Relaxed structures: Fd-3m Ti2C(110) on Fm-3m TiN(100)

1 cell of Ti2C(110) on 6 of TiN(100), with [1-10] along [011]; the film is strained by +4.3% and −1.7% in the plane and −1.3% along its normal. The learned potential PET-MAD placed the film on the substrate, for up to three pairs of terminations. DFT then relaxed up to 6 Å on each side of the interface, with the rest of the substrate held and the rest of the film rigid, and the same atoms of each slab alone.

The interface (16 C, 36 N and 68 Ti atoms), relaxed in r2SCAN+rVV10:
120
Lattice="5.9858 0 0 0 8.9787 0 0 0 38.4" pbc="T T F"
N 0.001 0 7.069
N 2.994 0 7.069
N 0.001 2.993 7.069
N 2.994 2.993 7.069
N 0.001 5.985 7.069
N 2.994 5.985 7.069
Ti 1.496 1.494 7.251
Ti 4.489 1.494 7.251
Ti 1.496 4.487 7.251
Ti 4.489 4.487 7.251
Ti 1.496 7.48 7.251
Ti 4.489 7.48 7.251
N 1.496 1.495 9.232
N 4.489 1.495 9.232
N 1.496 4.488 9.232
N 4.489 4.488 9.232
N 1.496 7.481 9.232
N 4.489 7.481 9.232
Ti 2.991 2.991 9.252
Ti 5.984 2.991 9.252
Ti 2.991 5.984 9.252
Ti 5.984 5.984 9.252
Ti 2.991 8.977 9.252
Ti 5.984 8.977 9.252
Ti 1.494 1.496 11.332
Ti 4.487 1.496 11.332
Ti 1.494 4.489 11.332
Ti 4.487 4.489 11.332
Ti 1.494 7.482 11.332
Ti 4.487 7.482 11.332
N -0.001 2.992 11.362
N 2.992 2.992 11.362
N -0.001 5.984 11.362
N 2.992 5.984 11.362
N -0.001 8.977 11.362
N 2.992 8.977 11.362
N 1.494 4.479 13.429
N 4.488 4.484 13.438
N 1.495 7.486 13.438
N 4.487 7.493 13.429
Ti 2.991 0.012 13.462
Ti 5.985 0.011 13.461
N 1.495 1.494 13.477
N 4.487 1.498 13.477
Ti 2.991 2.981 13.462
Ti 5.984 2.98 13.462
Ti 2.992 5.985 13.47
Ti 5.983 5.985 13.47
Ti 4.487 4.441 15.537
Ti 1.494 4.466 15.515
Ti 1.494 7.531 15.537
Ti 4.487 7.505 15.515
N 2.989 0.006 15.62
N 5.985 0.006 15.62
N 2.992 2.987 15.619
N 5.982 2.987 15.619
N 2.991 5.986 15.558
N 5.984 5.986 15.558
Ti 1.494 1.489 15.696
Ti 4.487 1.504 15.696
N 1.494 4.587 17.522
Ti 2.991 5.986 17.539
Ti 5.984 5.986 17.539
N 4.487 7.385 17.522
N 1.494 1.448 17.707
N 4.487 1.545 17.707
N 4.487 4.531 17.701
N 1.494 7.441 17.701
Ti 0.034 3.125 17.794
Ti 2.955 3.125 17.794
Ti 3.026 8.847 17.796
Ti 5.948 8.847 17.795
C 1.494 3.565 19.61
C 4.487 8.41 19.61
Ti 1.494 1.533 19.739
Ti 4.487 1.464 19.739
Ti 0.065 3.64 21.024
Ti 2.923 3.64 21.025
Ti 3.058 8.336 21.025
Ti 5.916 8.336 21.025
C 2.99 1.498 21.197
C 5.983 1.499 21.197
C 1.493 3.756 22.538
C 4.487 8.221 22.538
Ti 4.487 1.402 22.611
Ti 1.494 1.596 22.611
Ti 1.494 5.891 22.604
Ti 4.487 6.085 22.604
Ti 0.04 3.858 24.062
Ti 2.948 3.858 24.061
C 2.991 5.988 24.059
C 5.984 5.988 24.059
Ti 3.034 8.118 24.063
Ti 5.942 8.118 24.06
Ti 1.495 5.889 25.515
Ti 4.488 6.087 25.514
Ti 4.489 1.401 25.606
Ti 1.495 1.597 25.609
C 1.493 3.745 25.561
C 4.489 8.232 25.562
Ti 2.957 3.636 27.05
C 0.002 1.498 27.062
C 2.994 1.498 27.061
Ti 0.037 3.637 27.057
Ti 3.033 8.339 27.057
Ti 5.949 8.342 27.051
Ti 4.492 1.399 28.512
Ti 1.499 1.6 28.515
Ti 1.509 5.877 28.512
Ti 4.503 6.101 28.511
C 1.503 3.721 28.563
C 4.497 8.255 28.564
Ti 0.029 3.886 29.993
Ti 2.989 3.889 29.984
C 0.012 5.983 29.98
C 3.006 5.984 29.979
Ti 3.02 8.082 29.993
Ti 5.984 8.081 29.984
Ti 1.508 5.924 31.36
Ti 4.501 6.038 31.36

The strained slab of Fd-3m Ti2C(110) alone (16 C and 32 Ti atoms), relaxed in r2SCAN+rVV10:
48
Lattice="5.9858 0 0 0 8.9787 0 0 0 25.6" pbc="T T F"
C 1.491 3.431 6.903
C 4.483 8.552 6.903
Ti 1.49 1.502 7.034
Ti 4.482 1.503 7.034
Ti 0.08 3.652 8.301
Ti 2.901 3.652 8.302
Ti 3.072 8.331 8.302
Ti 5.893 8.331 8.302
C 2.986 1.502 8.415
C 5.979 1.502 8.415
C 1.489 3.755 9.821
C 4.483 8.229 9.821
Ti 4.483 1.423 9.882
Ti 1.49 1.582 9.882
Ti 1.49 5.894 9.907
Ti 4.483 6.089 9.907
Ti 0.039 3.851 11.343
Ti 2.941 3.851 11.342
Ti 3.032 8.133 11.344
Ti 5.934 8.133 11.342
C 2.987 5.992 11.351
C 5.98 5.992 11.351
C 1.489 3.749 12.85
Ti 1.491 5.893 12.804
Ti 4.484 6.09 12.803
Ti 4.484 1.404 12.895
Ti 1.49 1.6 12.898
C 4.485 8.235 12.851
Ti 0.033 3.64 14.346
Ti 2.953 3.639 14.339
Ti 3.028 8.343 14.346
Ti 5.945 8.345 14.34
C 2.99 1.501 14.35
C 5.984 1.502 14.351
Ti 4.488 1.403 15.801
Ti 1.495 1.604 15.804
Ti 1.505 5.881 15.8
Ti 4.498 6.104 15.799
C 1.499 3.725 15.852
C 4.492 8.258 15.852
Ti 0.025 3.89 17.282
Ti 2.985 3.893 17.273
C 0.008 5.986 17.268
C 3.002 5.987 17.268
Ti 3.016 8.085 17.282
Ti 5.98 8.084 17.273
Ti 1.504 5.927 18.648
Ti 4.497 6.041 18.649

The interface (16 C, 36 N and 68 Ti atoms), relaxed in r2SCAN+rVV10:
120
Lattice="5.9858 0 0 0 8.9787 0 0 0 38.4" pbc="T T F"
N 0.001 0 7.034
N 2.994 0 7.034
N 0.001 2.993 7.034
N 2.994 2.993 7.034
N 0.001 5.985 7.034
N 2.994 5.985 7.034
Ti 1.496 1.494 7.217
Ti 4.489 1.494 7.217
Ti 1.496 4.487 7.217
Ti 4.489 4.487 7.217
Ti 1.496 7.48 7.217
Ti 4.489 7.48 7.217
N 1.496 1.495 9.197
N 4.489 1.495 9.197
Ti 2.991 2.991 9.218
Ti 5.984 2.991 9.218
N 1.496 4.488 9.197
N 4.489 4.488 9.197
Ti 2.991 5.984 9.218
Ti 5.984 5.984 9.218
N 1.496 7.481 9.197
N 4.489 7.481 9.197
Ti 2.991 8.977 9.218
Ti 5.984 8.977 9.218
Ti 1.494 1.496 11.298
Ti 4.487 1.496 11.298
N -0.001 2.992 11.327
N 2.992 2.992 11.327
Ti 1.494 4.489 11.298
Ti 4.487 4.489 11.298
N -0.001 5.984 11.327
N 2.992 5.984 11.327
Ti 1.494 7.482 11.298
Ti 4.487 7.482 11.298
N -0.001 8.977 11.327
N 2.992 8.977 11.327
N 1.495 1.493 13.394
N 4.488 1.495 13.395
Ti 2.993 2.991 13.442
Ti 5.982 2.991 13.442
N 1.495 4.496 13.401
N 4.488 4.492 13.408
Ti 2.993 5.992 13.425
Ti 5.983 5.992 13.425
N 1.495 7.481 13.426
N 4.488 7.477 13.432
Ti 2.992 8.969 13.445
Ti 5.983 8.969 13.445
Ti 1.495 1.486 15.488
Ti 4.487 1.481 15.486
N 2.996 2.995 15.533
N 5.98 2.995 15.533
Ti 1.495 4.518 15.507
Ti 4.488 4.529 15.515
N 2.994 8.976 15.55
N 5.982 8.976 15.55
N 2.995 5.987 15.581
N 5.981 5.988 15.581
Ti 1.495 7.474 15.599
Ti 4.488 7.462 15.636
Ti 2.994 2.991 17.527
Ti 5.981 2.991 17.527
N 1.495 4.383 17.5
Ti 0.002 0.124 17.596
Ti 2.988 0.124 17.596
N 1.495 1.536 17.649
N 4.488 1.537 17.638
N 1.495 7.551 17.636
N 4.488 4.461 17.661
N 4.488 7.503 17.68
Ti 0.04 5.872 17.772
Ti 2.949 5.872 17.771
C 1.496 5.545 19.528
Ti 1.496 7.601 19.672
Ti 4.489 7.645 19.687
Ti 0.069 5.465 20.948
Ti 2.924 5.465 20.948
Ti 3.026 0.72 20.99
Ti 5.953 0.72 20.991
C 0 7.58 21.135
C 2.993 7.581 21.135
C 4.49 0.881 22.458
Ti 4.49 3.001 22.53
Ti 1.497 3.192 22.521
C 1.497 5.326 22.46
Ti 1.497 7.486 22.539
Ti 4.489 7.708 22.535
Ti 3.04 0.964 23.983
Ti 5.94 0.964 23.983
C 0.004 3.092 23.982
C 2.991 3.093 23.982
Ti 0.045 5.224 23.987
Ti 2.95 5.224 23.985
Ti 4.491 2.995 25.441
Ti 1.498 3.193 25.439
C 4.489 0.851 25.487
C 1.499 5.337 25.488
Ti 1.498 7.486 25.532
Ti 4.49 7.682 25.535
Ti 3.032 0.743 26.988
Ti 5.95 0.743 26.983
Ti 0.04 5.445 26.979
Ti 2.957 5.447 26.977
C 0.003 7.581 26.983
C 2.996 7.581 26.984
Ti 4.497 2.993 28.43
Ti 1.503 3.195 28.427
Ti 1.499 7.485 28.437
Ti 4.491 7.681 28.422
C 4.495 0.835 28.492
C 1.502 5.356 28.482
C 0.008 3.069 29.887
C 2.999 3.069 29.886
Ti 0.036 5.178 29.915
Ti 2.969 5.178 29.915
Ti 3.076 0.953 30.006
Ti 5.92 0.954 30.002
Ti 4.492 3.037 31.32
Ti 1.503 3.19 31.267
C 4.501 1.119 31.383

The strained slab of Fd-3m Ti2C(110) alone (16 C and 32 Ti atoms), relaxed in r2SCAN+rVV10:
48
Lattice="5.9858 0 0 0 8.9787 0 0 0 25.6" pbc="T T F"
C 1.495 5.663 6.872
Ti 1.495 7.599 6.971
Ti 4.487 7.596 7.003
Ti 0.074 5.447 8.249
Ti 2.915 5.447 8.25
Ti 3.037 0.727 8.31
Ti 5.938 0.727 8.311
C 2.995 7.578 8.38
C 5.979 7.578 8.38
C 4.487 0.865 9.777
Ti 1.494 3.19 9.849
C 1.494 5.321 9.77
Ti 1.494 7.494 9.829
Ti 4.487 7.693 9.832
Ti 4.487 2.99 9.859
Ti 3.034 0.955 11.3
Ti 5.939 0.955 11.3
C 0.001 3.092 11.305
C 2.988 3.092 11.305
Ti 0.044 5.231 11.297
Ti 2.945 5.231 11.296
C 4.485 0.852 12.802
Ti 4.487 2.996 12.756
Ti 1.494 3.193 12.755
C 1.495 5.338 12.803
Ti 1.495 7.486 12.847
Ti 4.487 7.682 12.85
Ti 3.029 0.743 14.303
Ti 5.946 0.743 14.298
Ti 0.037 5.445 14.294
Ti 2.953 5.447 14.292
C 0 7.582 14.298
C 2.992 7.582 14.3
Ti 4.494 2.993 15.745
Ti 1.5 3.196 15.743
Ti 4.488 7.682 15.737
C 4.492 0.835 15.807
C 1.498 5.356 15.797
Ti 1.495 7.486 15.752
C 0.005 3.07 17.202
C 2.996 3.07 17.201
Ti 0.032 5.178 17.23
Ti 2.965 5.179 17.23
Ti 3.073 0.953 17.321
Ti 5.916 0.954 17.317
Ti 4.489 3.037 18.635
Ti 1.499 3.19 18.583
C 4.497 1.119 18.698

The interface (16 C, 36 N and 68 Ti atoms), relaxed in r2SCAN+rVV10:
120
Lattice="5.9858 0 0 0 8.9787 0 0 0 38.4" pbc="T T F"
N 0.001 0 7.069
N 2.994 0 7.069
N 0.001 2.993 7.069
N 2.994 2.993 7.069
N 0.001 5.985 7.069
N 2.994 5.985 7.069
Ti 1.496 1.494 7.251
Ti 4.489 1.494 7.251
Ti 1.496 4.487 7.251
Ti 4.489 4.487 7.251
Ti 1.496 7.48 7.251
Ti 4.489 7.48 7.251
N 1.496 1.495 9.232
N 4.489 1.495 9.232
N 1.496 4.488 9.232
N 4.489 4.488 9.232
N 1.496 7.481 9.232
N 4.489 7.481 9.232
Ti 2.991 2.991 9.252
Ti 5.984 2.991 9.252
Ti 2.991 5.984 9.252
Ti 5.984 5.984 9.252
Ti 2.991 8.977 9.252
Ti 5.984 8.977 9.252
Ti 1.494 1.496 11.332
Ti 4.487 1.496 11.332
Ti 1.494 4.489 11.332
Ti 4.487 4.489 11.332
Ti 1.494 7.482 11.332
Ti 4.487 7.482 11.332
N -0.001 2.992 11.362
N 2.992 2.992 11.362
N -0.001 5.984 11.362
N 2.992 5.984 11.362
N -0.001 8.977 11.362
N 2.992 8.977 11.362
N 1.495 1.498 13.434
N 4.488 1.498 13.434
N 1.495 7.481 13.434
N 4.488 7.48 13.434
Ti 2.991 -0.001 13.484
Ti 5.984 0 13.484
Ti 2.991 2.996 13.474
Ti 5.984 2.995 13.474
N 1.495 4.489 13.453
N 4.488 4.489 13.453
Ti 2.991 5.982 13.475
Ti 5.984 5.982 13.475
Ti 1.495 1.506 15.536
Ti 4.488 1.506 15.534
Ti 1.495 7.474 15.533
Ti 4.488 7.473 15.535
N 2.991 0 15.584
N 5.984 0.001 15.584
N 2.991 2.992 15.585
N 5.985 2.993 15.585
Ti 1.495 4.492 15.62
Ti 4.487 4.488 15.62
N 2.992 5.987 15.585
N 5.984 5.987 15.585
Ti 2.991 0.001 17.586
Ti 5.984 0.001 17.586
Ti 0 2.886 17.644
Ti 2.99 2.886 17.644
Ti 2.993 6.095 17.643
Ti 5.983 6.095 17.643
N 1.495 1.466 17.684
N 4.488 1.465 17.681
N 1.495 4.493 17.672
N 4.488 4.487 17.672
N 1.495 7.515 17.681
N 4.488 7.514 17.684
Ti 1.498 4.507 19.676
Ti 4.491 4.476 19.676
Ti 3.021 2.403 20.967
Ti 5.964 2.403 20.966
Ti 0.029 6.583 20.966
Ti 2.97 6.583 20.966
C 0.002 4.493 21.134
C 2.995 4.493 21.134
C 4.493 2.212 22.428
C 1.499 6.775 22.428
Ti 4.493 0.096 22.497
Ti 4.492 4.362 22.526
Ti 1.499 4.625 22.526
Ti 1.5 8.891 22.498
C 0.004 0.004 23.957
C 2.997 0.004 23.957
Ti 3.045 2.135 23.957
Ti 5.942 2.135 23.956
Ti 0.051 6.853 23.957
Ti 2.948 6.853 23.957
Ti 4.493 0.103 25.416
Ti 1.501 8.884 25.417
C 4.494 2.248 25.464
Ti 4.494 4.396 25.508
Ti 1.5 4.592 25.511
C 1.498 6.74 25.463
Ti 3.036 2.355 26.959
Ti 5.952 2.356 26.956
C 0.006 4.492 26.956
C 2.998 4.493 26.956
Ti 0.041 6.632 26.961
Ti 2.96 6.633 26.957
Ti 4.495 0.089 28.403
Ti 4.494 4.402 28.399
Ti 1.501 4.586 28.398
Ti 1.505 8.897 28.401
C 4.497 2.254 28.462
C 1.504 6.732 28.464
C 0.007 0.001 29.862
C 2.999 0.005 29.867
Ti 3.084 2.138 29.967
Ti 5.918 2.133 29.956
Ti 0.089 6.85 29.965
Ti 2.923 6.852 29.963
Ti 4.494 0.033 31.27
Ti 1.497 8.953 31.268
C 4.509 1.946 31.357
C 1.509 7.043 31.361

The strained slab of Fd-3m Ti2C(110) alone (16 C and 32 Ti atoms), relaxed in r2SCAN+rVV10:
48
Lattice="5.9858 0 0 0 8.9787 0 0 0 25.6" pbc="T T F"
Ti 4.488 4.447 6.951
Ti 1.495 4.553 6.951
Ti 3.023 2.395 8.264
Ti 5.953 2.395 8.265
C 2.992 4.501 8.34
C 5.984 4.501 8.34
Ti 0.032 6.606 8.264
Ti 2.959 6.607 8.265
C 4.488 2.226 9.718
C 1.495 6.775 9.719
Ti 4.488 0.102 9.797
Ti 4.488 4.375 9.777
Ti 1.495 4.627 9.776
Ti 1.495 8.9 9.798
Ti 3.039 2.148 11.244
Ti 5.937 2.148 11.244
Ti 0.045 6.854 11.245
Ti 2.943 6.854 11.245
C 2.991 0.012 11.25
C 5.984 0.011 11.25
Ti 4.488 0.111 12.705
Ti 1.495 8.892 12.706
C 4.489 2.255 12.753
Ti 4.488 4.403 12.797
Ti 1.495 4.599 12.8
C 1.493 6.747 12.752
Ti 3.031 2.362 14.248
Ti 5.947 2.363 14.245
C 0 4.499 14.245
C 2.993 4.5 14.245
Ti 0.035 6.64 14.25
Ti 2.954 6.64 14.245
Ti 4.49 0.097 15.692
Ti 4.489 4.41 15.688
Ti 1.495 4.593 15.686
Ti 1.499 8.905 15.69
C 4.491 2.261 15.751
C 1.499 6.739 15.753
C 0.002 0.008 17.151
C 2.994 0.012 17.156
Ti 5.912 2.141 17.245
Ti 3.079 2.146 17.255
Ti 0.084 6.857 17.254
Ti 2.918 6.86 17.252
Ti 4.489 0.041 18.559
C 4.504 1.953 18.646
C 1.504 7.051 18.65
Ti 1.492 8.961 18.557
